Relaxed structures from a DFT study of N on C's site next to O on C's site in SiC (P63mc)

They can include metastable forms and reference structures, such as a clean host or a free molecule. Learned potentials proposed many of the starting structures, and made any amorphous part.

A periodic cell (C198NOSi200, charge -1), relaxed in HSE06:
400
Lattice="15.3642 0 0 -7.6821 13.3058 0 0 0 20.1129" pbc="T T T"
Si -0.001 0 -0.002
Si 3.073 0 -0.001
Si 1.535 2.661 0
Si -0.002 5.322 -0.002
Si 3.073 5.322 0
Si 1.535 7.982 -0.001
Si 4.609 7.98 -0.001
Si -6.146 10.644 -0.001
Si -3.073 10.644 -0.001
Si 6.145 10.644 -0.001
C 0 0 1.885
C 3.072 0 1.885
C 6.147 0 1.884
C 9.219 -0.001 1.882
C 12.291 -0.001 1.882
C 1.536 2.66 1.887
C 4.611 2.66 1.886
C 7.683 2.659 1.884
C 10.753 2.659 1.882
C 13.826 2.66 1.883
C 0 5.321 1.885
C 3.074 5.321 1.887
C 6.148 5.318 1.887
C 9.216 5.319 1.885
C 12.29 5.32 1.881
C -1.537 7.982 1.884
C 1.537 7.982 1.885
C 4.611 7.98 1.886
C 7.681 7.981 1.885
C 10.754 7.982 1.883
C -6.146 10.644 1.885
C -3.073 10.643 1.884
C 0.001 10.643 1.883
C 3.073 10.642 1.883
C 6.146 10.644 1.885
Si -0.001 1.774 2.514
Si 3.075 1.774 2.516
Si 6.148 1.774 2.517
Si 9.217 1.773 2.516
Si 12.29 1.773 2.513
Si -1.538 4.434 2.513
Si 1.537 4.434 2.515
Si 4.611 4.433 2.518
Si 7.682 4.429 2.521
Si 10.754 4.433 2.513
Si -3.074 7.095 2.512
Si 0 7.095 2.514
Si 3.074 7.094 2.515
Si 6.147 7.091 2.517
Si 9.218 7.094 2.513
Si -4.61 9.756 2.513
Si -1.536 9.756 2.513
Si 1.537 9.756 2.514
Si 4.61 9.755 2.513
Si 7.682 9.756 2.514
Si -6.146 12.418 2.515
Si -3.073 12.417 2.512
Si 0.001 12.417 2.512
Si 3.074 12.417 2.511
Si 6.145 12.418 2.514
C 0.001 1.774 4.406
C 3.077 1.775 4.409
C 6.149 1.772 4.411
C 9.22 1.77 4.409
C 12.292 1.773 4.404
C -1.537 4.434 4.404
C 1.538 4.434 4.405
C 4.612 4.433 4.411
C 7.684 4.424 4.419
C 10.755 4.434 4.405
C -3.073 7.095 4.404
C 0 7.095 4.405
C 3.075 7.094 4.406
C 6.149 7.089 4.411
C 9.219 7.095 4.403
C -4.61 9.757 4.403
C -1.536 9.756 4.404
C 1.538 9.755 4.405
C 4.612 9.754 4.404
C 7.683 9.756 4.406
C -6.145 12.419 4.407
C -3.074 12.416 4.401
C 0.001 12.415 4.403
C 3.076 12.414 4.401
C 6.146 12.418 4.406
Si 0 0 5.029
Si 3.075 -0.001 5.029
Si 12.291 -0.001 5.029
Si -1.536 2.66 5.027
Si 1.539 2.661 5.029
Si 4.616 2.661 5.038
Si 10.755 2.66 5.031
Si -3.073 5.321 5.028
Si 0 5.321 5.027
Si 3.075 5.32 5.03
Si 6.15 5.313 5.044
Si 9.219 5.322 5.032
Si -4.61 7.983 5.027
Si -1.537 7.982 5.027
Si 1.538 7.981 5.027
Si 4.613 7.979 5.029
Si 7.684 7.981 5.031
Si -6.145 10.644 5.028
Si -3.073 10.643 5.027
Si 0.001 10.643 5.028
Si 3.076 10.64 5.027
Si 6.147 10.643 5.028
Si -1.539 13.301 5.024
Si 1.541 13.3 5.025
Si 7.686 2.648 5.054
C 0.001 0.002 6.915
C 3.076 0 6.915
C 12.29 0 6.915
C -1.534 2.661 6.911
C 1.541 2.661 6.914
C 4.621 2.662 6.925
C 10.756 2.663 6.913
C -3.072 5.323 6.911
C 0.001 5.321 6.911
C 3.075 5.319 6.913
C 6.153 5.307 6.933
C 9.219 5.326 6.911
C -4.609 7.987 6.91
C -1.536 7.982 6.912
C 1.538 7.98 6.911
C 4.614 7.978 6.911
C 7.684 7.984 6.915
C -6.145 10.646 6.913
C -3.074 10.642 6.91
C 0.001 10.641 6.912
C 3.078 10.636 6.909
C 6.147 10.645 6.914
C -1.543 13.296 6.901
C 1.546 13.292 6.904
C 7.693 2.628 6.957
Si 7.685 0.828 7.55
Si 1.54 0.888 7.544
Si 4.616 0.887 7.543
Si 10.749 0.889 7.542
Si 13.826 0.888 7.544
Si 0.003 3.547 7.543
Si 3.08 3.546 7.549
Si 12.293 3.549 7.544
Si -1.536 6.209 7.542
Si 1.538 6.206 7.543
Si 4.612 6.204 7.547
Si 10.757 6.215 7.545
Si -3.073 8.871 7.543
Si 0.001 8.867 7.543
Si 3.077 8.864 7.542
Si 6.147 8.87 7.545
Si 9.22 8.872 7.545
Si -4.607 11.532 7.544
Si -1.538 11.525 7.548
Si 1.542 11.52 7.547
Si 4.609 11.53 7.543
Si 7.683 11.533 7.544
Si 6.167 3.527 7.587
Si 9.223 3.556 7.56
Si 7.686 6.21 7.555
N 7.671 0.552 9.269
C 1.546 0.889 9.435
C 4.644 0.889 9.432
C 10.716 0.894 9.433
C 13.82 0.888 9.435
C 0.004 3.548 9.432
C 3.08 3.546 9.438
C 9.282 3.638 9.416
C 12.3 3.552 9.431
C -1.532 6.21 9.432
C 1.535 6.206 9.432
C 4.599 6.218 9.429
C 7.685 6.226 9.446
C 10.78 6.25 9.431
C -3.068 8.878 9.433
C 0.002 8.863 9.432
C 3.075 8.861 9.43
C 6.145 8.877 9.436
C 9.221 8.881 9.436
C -4.605 11.536 9.435
C -1.547 11.51 9.44
C 1.553 11.506 9.433
C 4.608 11.532 9.434
C 7.683 11.536 9.435
C 6.153 3.548 9.484
Si -1.496 13.291 10.03
Si 1.496 13.292 10.047
Si 0.002 0.004 10.056
Si 3.092 0.006 10.057
Si 12.272 0.002 10.056
Si -1.535 2.665 10.054
Si 1.541 2.664 10.059
Si 4.619 2.66 10.081
Si 10.75 2.677 10.05
Si -3.07 5.329 10.055
Si 0 5.322 10.055
Si 3.072 5.323 10.058
Si 6.134 5.348 10.082
Si 9.253 5.382 10.078
Si -4.599 8.005 10.06
Si -1.536 7.984 10.054
Si 1.537 7.979 10.054
Si 4.609 7.984 10.058
Si 7.683 7.995 10.064
Si -3.072 10.643 10.06
Si 0.004 10.637 10.053
Si 3.078 10.63 10.056
Si 6.146 10.649 10.058
Si -6.143 10.653 10.057
Si 7.761 3.235 10.414
O 8.301 1.908 11.217
C 0.009 0.003 11.942
C 3.084 0.01 11.94
C 6.197 0.063 11.925
C -1.529 2.661 11.94
C 1.517 2.664 11.943
C 4.549 2.682 11.95
C 10.797 2.664 11.939
C -3.07 5.326 11.94
C -0.008 5.324 11.941
C 3.048 5.332 11.943
C 6.066 5.398 11.95
C -4.6 8.015 11.945
C -1.539 7.986 11.941
C 1.531 7.983 11.941
C 4.604 7.994 11.943
C 7.685 7.995 11.949
C -0.001 10.639 11.941
C 3.096 10.602 11.941
C 6.153 10.646 11.944
C -6.14 10.655 11.943
C -3.061 10.668 11.944
C 1.605 13.164 11.944
C 4.621 13.297 11.942
C 9.258 5.375 11.967
Si 7.603 4.443 12.414
Si 9.342 1.634 12.477
Si -0.002 1.777 12.57
Si 3.054 1.783 12.573
Si 12.313 1.771 12.569
Si 6.134 1.896 12.624
Si -1.54 4.437 12.567
Si 1.524 4.438 12.569
Si 10.751 4.447 12.571
Si 4.584 4.452 12.571
Si -3.076 7.101 12.567
Si -0.004 7.097 12.567
Si 3.069 7.101 12.569
Si 6.133 7.123 12.581
Si 9.231 7.117 12.583
Si 4.62 9.746 12.572
Si -4.598 9.78 12.573
Si -1.536 9.761 12.567
Si 1.538 9.754 12.568
Si 7.69 9.764 12.572
Si -6.133 12.426 12.569
Si 0.012 12.416 12.571
Si 3.116 12.351 12.574
Si 6.158 12.418 12.568
Si -3.036 12.459 12.557
C 9.194 1.767 14.378
C 7.674 4.434 14.399
C -0.007 1.775 14.464
C 3.057 1.778 14.466
C 6.105 1.762 14.511
C 12.287 1.77 14.46
C -1.541 4.435 14.461
C 1.53 4.437 14.464
C 4.6 4.435 14.463
C 10.752 4.436 14.459
C -3.077 7.097 14.462
C -0.003 7.097 14.462
C 3.071 7.099 14.464
C 6.145 7.107 14.469
C 9.216 7.109 14.471
C -4.608 9.764 14.465
C -1.538 9.757 14.461
C 1.536 9.758 14.463
C 4.613 9.756 14.466
C 7.685 9.764 14.466
C -6.143 12.423 14.462
C -3.071 12.423 14.455
C -0.01 12.416 14.464
C 3.08 12.409 14.465
C 6.148 12.419 14.462
Si 7.661 2.669 15.028
Si 0.001 0.002 15.082
Si 3.076 0.005 15.079
Si 6.134 0.001 15.093
Si 1.528 2.664 15.085
Si 4.591 2.66 15.095
Si 10.737 2.659 15.051
Si 13.821 2.661 15.082
Si -0.005 5.323 15.082
Si 3.07 5.322 15.082
Si 6.152 5.317 15.055
Si 9.199 5.317 15.052
Si 12.284 5.322 15.079
Si -4.612 7.987 15.084
Si -1.54 7.984 15.081
Si 1.535 7.983 15.082
Si 4.61 7.983 15.087
Si 7.681 7.989 15.087
Si -6.144 10.65 15.083
Si -0.003 10.645 15.081
Si 3.075 10.64 15.087
Si 6.148 10.646 15.084
Si -3.072 10.651 15.078
Si 1.529 13.303 15.058
Si 4.61 13.303 15.083
C 7.684 2.661 16.942
C 10.744 2.656 16.948
C 0 0.001 16.97
C 3.073 0.001 16.969
C 9.217 0.003 16.952
C 12.291 -0.001 16.969
C 1.531 2.663 16.973
C 4.599 2.666 16.981
C 13.823 2.661 16.969
C -0.004 5.323 16.97
C 3.068 5.323 16.971
C 6.146 5.32 16.956
C 9.213 5.321 16.954
C 12.287 5.322 16.967
C -4.61 7.985 16.971
C -1.539 7.983 16.969
C 1.534 7.983 16.97
C 4.607 7.983 16.974
C 7.68 7.986 16.974
C -6.146 10.647 16.972
C -3.073 10.647 16.969
C -0.001 10.643 16.97
C 3.072 10.642 16.973
C 6.145 10.645 16.972
C -1.537 13.301 16.98
Si 1.536 0.888 17.597
Si 4.609 0.889 17.599
Si 7.681 0.892 17.585
Si 10.751 0.887 17.587
Si 13.826 0.887 17.596
Si -0.005 3.549 17.598
Si 6.148 3.547 17.584
Si 9.211 3.548 17.581
Si 12.281 3.546 17.586
Si 3.068 3.551 17.603
Si -1.541 6.209 17.596
Si 1.534 6.209 17.598
Si 4.611 6.205 17.593
Si 7.68 6.206 17.589
Si 10.747 6.207 17.589
Si -3.075 8.872 17.596
Si -0.002 8.87 17.597
Si 3.071 8.868 17.6
Si 6.144 8.87 17.599
Si 9.217 8.871 17.598
Si -4.609 11.533 17.597
Si -1.536 11.531 17.601
Si 1.535 11.534 17.591
Si 4.608 11.531 17.598
Si 7.682 11.532 17.598
C 1.536 0.887 19.491
C 4.608 0.886 19.492
C 7.683 0.888 19.483
C 10.753 0.887 19.483
C 13.827 0.886 19.489
C -0.003 3.548 19.491
C 3.07 3.548 19.495
C 6.147 3.546 19.484
C 9.217 3.547 19.481
C 12.286 3.546 19.483
C -1.539 6.208 19.489
C 1.535 6.208 19.491
C 4.61 6.207 19.489
C 7.681 6.208 19.486
C 10.751 6.208 19.486
C -3.074 8.87 19.49
C -0.001 8.869 19.49
C 3.072 8.868 19.492
C 6.144 8.87 19.492
C 9.217 8.871 19.491
C -4.609 11.532 19.491
C -1.537 11.529 19.493
C 1.536 11.533 19.486
C 4.609 11.531 19.49
C 7.681 11.532 19.491
Si 6.147 0.001 20.109
Si 9.217 0.001 20.107
Si 12.29 0 20.108
Si 4.61 2.661 20.11
Si 7.682 2.661 20.107
Si 10.751 2.66 20.106
Si 13.824 2.661 20.108
Si 6.147 5.319 20.11
Si 9.216 5.32 20.108
Si 12.287 5.32 20.106
Si -1.538 7.982 20.11
Si 7.681 7.981 20.11
Si 10.753 7.982 20.109
Si 0 10.644 20.11
Si 3.072 10.644 20.109

A periodic cell (C198NOSi200, charge +2, net moment 1 μB), relaxed in DD-r2SCAN (15.1% exact exchange):
400
Lattice="15.3472 0 0 -7.6736 13.2911 0 0 0 20.0951" pbc="T T T"
Si 0.001 0.002 0
Si 9.207 0 0.001
Si 12.278 0.002 0.002
Si -1.534 2.659 0
Si 7.673 2.658 0
Si 10.744 2.658 0.002
Si -3.069 5.317 0
Si 9.209 5.317 0
Si -4.603 7.975 -0.002
Si 7.674 7.976 -0.002
Si 3.069 10.633 -0.001
Si 6.14 10.634 -0.001
C 0.002 0.004 1.889
C 3.071 0.001 1.884
C 6.14 0 1.883
C 9.21 0.002 1.887
C 12.28 0.005 1.891
C -1.532 2.661 1.89
C 1.536 2.659 1.887
C 4.607 2.659 1.883
C 7.677 2.659 1.886
C 10.748 2.659 1.892
C -3.067 5.317 1.889
C 0.002 5.318 1.886
C 3.073 5.318 1.882
C 6.142 5.318 1.883
C 9.211 5.318 1.886
C -4.602 7.975 1.886
C -1.534 7.975 1.885
C 1.537 7.977 1.883
C 4.607 7.977 1.883
C 7.676 7.977 1.884
C -6.137 10.635 1.884
C -3.068 10.633 1.884
C 0.001 10.634 1.884
C 3.071 10.636 1.885
C 6.141 10.636 1.885
Si 0.002 1.775 2.513
Si 3.074 1.772 2.506
Si 6.142 1.772 2.508
Si 9.212 1.773 2.513
Si 12.284 1.776 2.518
Si -1.532 4.432 2.511
Si 1.54 4.433 2.505
Si 4.608 4.432 2.506
Si 7.676 4.432 2.509
Si 10.744 4.432 2.511
Si -3.068 7.089 2.511
Si 0.003 7.092 2.506
Si 3.073 7.092 2.506
Si 6.141 7.091 2.508
Si 9.21 7.091 2.509
Si -4.603 9.748 2.51
Si -1.534 9.748 2.509
Si 1.537 9.75 2.508
Si 4.606 9.749 2.509
Si 7.675 9.749 2.51
Si -6.137 12.407 2.51
Si -3.067 12.405 2.509
Si 0.001 12.406 2.51
Si 3.071 12.407 2.511
Si 6.141 12.407 2.512
C 0.004 1.78 4.419
C 3.077 1.773 4.401
C 6.146 1.772 4.4
C 9.217 1.775 4.41
C 12.291 1.782 4.427
C -1.528 4.435 4.415
C 1.543 4.435 4.401
C 4.61 4.432 4.4
C 7.678 4.431 4.402
C 10.746 4.431 4.409
C -3.067 7.086 4.411
C 0.006 7.094 4.402
C 3.075 7.093 4.4
C 6.143 7.091 4.401
C 9.211 7.09 4.403
C -4.603 9.748 4.403
C -1.533 9.747 4.404
C 7.676 9.75 4.402
C 1.538 9.752 4.401
C 4.608 9.751 4.402
C -6.137 12.409 4.405
C -3.067 12.405 4.403
C 0.003 12.406 4.403
C 3.074 12.41 4.405
C 6.142 12.409 4.406
Si 0.001 0 5.021
Si 3.074 0 5.018
Si 6.142 0 5.019
Si 9.211 0 5.021
Si 12.282 0 5.024
Si -1.522 2.671 5.034
Si 1.55 2.662 5.005
Si 4.615 2.66 5.014
Si 7.678 2.66 5.018
Si 10.748 2.663 5.024
Si -3.07 5.316 5.02
Si 0.013 5.327 5.005
Si 3.081 5.323 5.013
Si 6.144 5.32 5.017
Si 9.208 5.32 5.018
Si -4.605 7.977 5.02
Si -1.531 7.977 5.018
Si 1.543 7.982 5.015
Si 4.61 7.98 5.018
Si 7.676 7.978 5.019
Si -6.138 10.634 5.02
Si -3.068 10.633 5.02
Si 0.003 10.634 5.019
Si 3.074 10.637 5.019
Si 6.142 10.635 5.02
C -0.001 0.009 6.913
C 3.072 0.004 6.907
C 6.142 -0.001 6.906
C 9.21 0.001 6.909
C 12.282 0.009 6.913
C 1.559 2.664 6.906
C 4.62 2.659 6.901
C 7.681 2.658 6.906
C 10.754 2.662 6.931
C 0.019 5.33 6.909
C 3.083 5.324 6.904
C 6.147 5.32 6.905
C 9.211 5.318 6.908
C 12.279 5.308 6.931
C -4.602 7.974 6.908
C -1.531 7.969 6.909
C 1.544 7.984 6.902
C 4.611 7.981 6.905
C 7.677 7.979 6.906
C -6.138 10.637 6.907
C -3.068 10.631 6.908
C 0.002 10.632 6.907
C 3.073 10.64 6.906
C 6.142 10.639 6.908
C -1.505 2.689 7
Si 1.54 0.885 7.521
Si 4.611 0.887 7.531
Si 7.674 0.885 7.534
Si 10.741 0.878 7.535
Si 13.813 0.88 7.546
Si 6.151 3.549 7.531
Si 12.266 3.549 7.526
Si 0.073 3.581 7.469
Si 3.106 3.556 7.523
Si 9.201 3.55 7.533
Si -1.529 6.201 7.518
Si 1.563 6.225 7.525
Si 4.619 6.213 7.531
Si 7.676 6.21 7.533
Si 10.735 6.208 7.532
Si -3.068 8.86 7.531
Si 0.006 8.862 7.531
Si 3.079 8.87 7.532
Si 6.144 8.867 7.534
Si 9.209 8.865 7.533
Si -4.603 11.519 7.532
Si -1.533 11.518 7.533
Si 1.536 11.518 7.534
Si 4.606 11.519 7.536
Si 7.675 11.521 7.535
O 0.406 3.75 9.25
C 1.511 0.929 9.413
C 4.604 0.89 9.423
C 7.669 0.885 9.426
C 10.739 0.893 9.429
C 13.772 0.883 9.434
N 12.177 3.535 9.436
C 3.123 3.559 9.417
C 6.154 3.551 9.422
C 9.2 3.55 9.425
C -1.521 6.124 9.41
C 1.564 6.225 9.42
C 4.621 6.214 9.422
C 7.68 6.209 9.425
C 10.75 6.184 9.425
C -3.065 8.845 9.423
C 0 8.847 9.423
C 3.077 8.867 9.423
C 6.146 8.87 9.425
C 9.212 8.863 9.425
C -4.609 11.526 9.423
C -1.537 11.515 9.424
C 1.532 11.516 9.426
C 4.598 11.515 9.427
C 7.671 11.538 9.426
Si 3.072 0.006 10.045
Si 1.65 2.665 10.033
Si 4.639 2.658 10.049
Si 3.103 5.334 10.05
Si 6.149 5.323 10.049
Si 0.059 5.374 10.039
Si -1.531 7.965 10.047
Si 1.55 7.995 10.05
Si 4.614 7.985 10.049
Si 7.676 7.981 10.05
Si -6.141 10.638 10.049
Si -3.07 10.631 10.047
Si -0.005 10.629 10.048
Si -1.538 13.285 10.048
Si 15.337 0.013 10.057
Si 10.665 2.635 10.064
Si 13.613 2.586 10.128
Si 7.664 2.653 10.052
Si 9.198 5.321 10.056
Si 12.263 5.323 10.059
Si -4.605 7.975 10.05
Si 3.066 10.631 10.051
Si 6.139 10.638 10.051
Si 1.519 13.283 10.053
Si 4.577 13.267 10.065
C 3.06 0.003 11.923
C 15.338 0.005 11.929
C 1.509 2.678 11.886
C 4.602 2.659 11.928
C 7.666 2.657 11.932
C 10.734 2.657 11.925
C 0.004 5.282 11.892
C 3.075 5.319 11.927
C 6.14 5.318 11.93
C 9.204 5.315 11.933
C 12.272 5.294 11.915
C -1.537 7.958 11.922
C 1.535 7.97 11.928
C 4.606 7.977 11.93
C 7.673 7.976 11.931
C 10.74 7.97 11.928
C -3.074 10.628 11.927
C -0.005 10.626 11.929
C 3.063 10.627 11.933
C 6.136 10.635 11.932
C 9.204 10.634 11.929
C -1.541 13.288 11.929
C 1.527 13.286 11.933
C 4.589 13.282 11.941
C 13.76 2.647 11.961
Si 3.068 1.772 12.549
Si 12.241 1.747 12.593
Si -0.014 1.768 12.551
Si 6.133 1.767 12.566
Si 9.189 1.764 12.568
Si -1.543 4.425 12.562
Si 1.547 4.435 12.559
Si 4.609 4.432 12.563
Si 7.668 4.429 12.566
Si 10.726 4.427 12.57
Si -3.076 7.086 12.557
Si 0.002 7.085 12.55
Si 3.074 7.092 12.563
Si 6.139 7.091 12.564
Si 9.202 7.09 12.565
Si -4.609 9.746 12.562
Si -1.539 9.742 12.559
Si 1.53 9.743 12.565
Si 4.602 9.747 12.565
Si 7.67 9.747 12.564
Si -6.144 12.404 12.561
Si -3.074 12.402 12.559
Si -0.009 12.398 12.564
Si 3.056 12.393 12.571
Si 6.13 12.4 12.568
C -0.007 1.777 14.435
C 3.058 1.776 14.435
C -1.538 4.429 14.441
C 1.532 4.43 14.44
C 4.603 4.43 14.448
C -3.074 7.081 14.441
C -0.002 7.078 14.436
C 3.069 7.088 14.448
C -4.608 9.744 14.447
C -1.539 9.74 14.445
C -6.145 12.406 14.446
C -3.076 12.404 14.446
C -0.006 12.401 14.45
C 6.133 1.77 14.45
C 9.202 1.77 14.451
C 12.261 1.765 14.466
C 7.671 4.429 14.451
C 10.739 4.426 14.45
C 6.137 7.088 14.45
C 9.205 7.087 14.45
C 1.53 9.742 14.45
C 4.601 9.746 14.451
C 7.67 9.747 14.45
C 3.062 12.4 14.455
C 6.133 12.406 14.452
Si 3.064 0 15.068
Si 15.342 0 15.07
Si 1.529 2.659 15.069
Si 4.599 2.659 15.07
Si 7.667 2.657 15.076
Si 10.731 2.656 15.085
Si 13.804 2.656 15.072
Si -0.002 5.313 15.072
Si 3.07 5.317 15.072
Si 6.137 5.317 15.075
Si 9.203 5.316 15.076
Si 12.273 5.314 15.074
Si -1.538 7.969 15.067
Si 1.533 7.971 15.07
Si 4.604 7.975 15.074
Si 7.671 7.975 15.075
Si 10.739 7.973 15.072
Si -3.074 10.63 15.071
Si -0.004 10.629 15.073
Si 3.065 10.628 15.077
Si 6.136 10.631 15.076
Si 9.204 10.632 15.073
Si -1.54 13.288 15.074
Si 1.528 13.286 15.077
Si 4.595 13.283 15.084
C 1.531 2.658 16.95
C -1.536 7.971 16.949
C -0.003 0.002 16.952
C 3.067 0.002 16.95
C 6.136 -0.001 16.954
C 9.205 -0.001 16.957
C 4.6 2.657 16.951
C 7.671 2.657 16.956
C 10.738 2.658 16.961
C 13.809 2.658 16.953
C -0.002 5.314 16.951
C 3.067 5.315 16.952
C 6.137 5.316 16.955
C 9.207 5.315 16.957
C 12.276 5.314 16.954
C -4.605 7.973 16.953
C 1.531 7.972 16.952
C 4.603 7.974 16.955
C 7.672 7.975 16.956
C -6.141 10.634 16.954
C -3.071 10.632 16.952
C -0.003 10.631 16.954
C 3.067 10.631 16.958
C 6.137 10.633 16.957
C 4.6 13.289 16.961
Si 1.533 0.886 17.582
Si 4.602 0.885 17.582
Si 7.67 0.885 17.586
Si 10.739 0.884 17.589
Si 13.81 0.885 17.586
Si -0.002 3.543 17.583
Si 3.067 3.544 17.582
Si 6.136 3.544 17.584
Si 9.204 3.544 17.589
Si 12.275 3.543 17.586
Si -1.536 6.201 17.583
Si 1.533 6.201 17.583
Si 4.603 6.203 17.584
Si 7.672 6.203 17.585
Si 10.741 6.202 17.585
Si -3.07 8.86 17.582
Si -0.002 8.859 17.582
Si 3.067 8.859 17.584
Si 6.138 8.861 17.585
Si 9.207 8.861 17.584
Si -4.605 11.519 17.582
Si -1.537 11.518 17.584
Si 1.532 11.517 17.586
Si 4.602 11.517 17.589
Si 7.672 11.52 17.584
C 1.534 0.887 19.473
C 4.604 0.886 19.472
C 7.673 0.886 19.475
C 10.742 0.887 19.478
C 13.812 0.888 19.476
C 0 3.544 19.474
C 3.069 3.544 19.472
C 6.139 3.544 19.473
C 9.209 3.544 19.478
C 12.278 3.544 19.477
C -1.535 6.202 19.473
C 1.534 6.202 19.473
C 4.604 6.203 19.473
C 7.674 6.203 19.474
C 10.744 6.202 19.475
C -3.069 8.86 19.472
C -0.001 8.86 19.472
C 3.069 8.861 19.473
C 6.139 8.862 19.474
C 9.209 8.862 19.474
C -4.604 11.52 19.472
C -1.535 11.519 19.473
C 1.534 11.519 19.475
C 4.604 11.52 19.478
C 7.674 11.521 19.474
Si 3.07 0 20.092
Si 6.138 0 20.093
Si 1.535 2.658 20.093
Si 4.605 2.658 20.092
Si 0 5.317 20.093
Si 3.07 5.317 20.091
Si 6.139 5.317 20.092
Si -1.535 7.975 20.093
Si 1.535 7.975 20.092
Si 4.605 7.976 20.093
Si -6.138 10.634 20.093
Si -3.069 10.633 20.092
Si -0.001 10.633 20.093
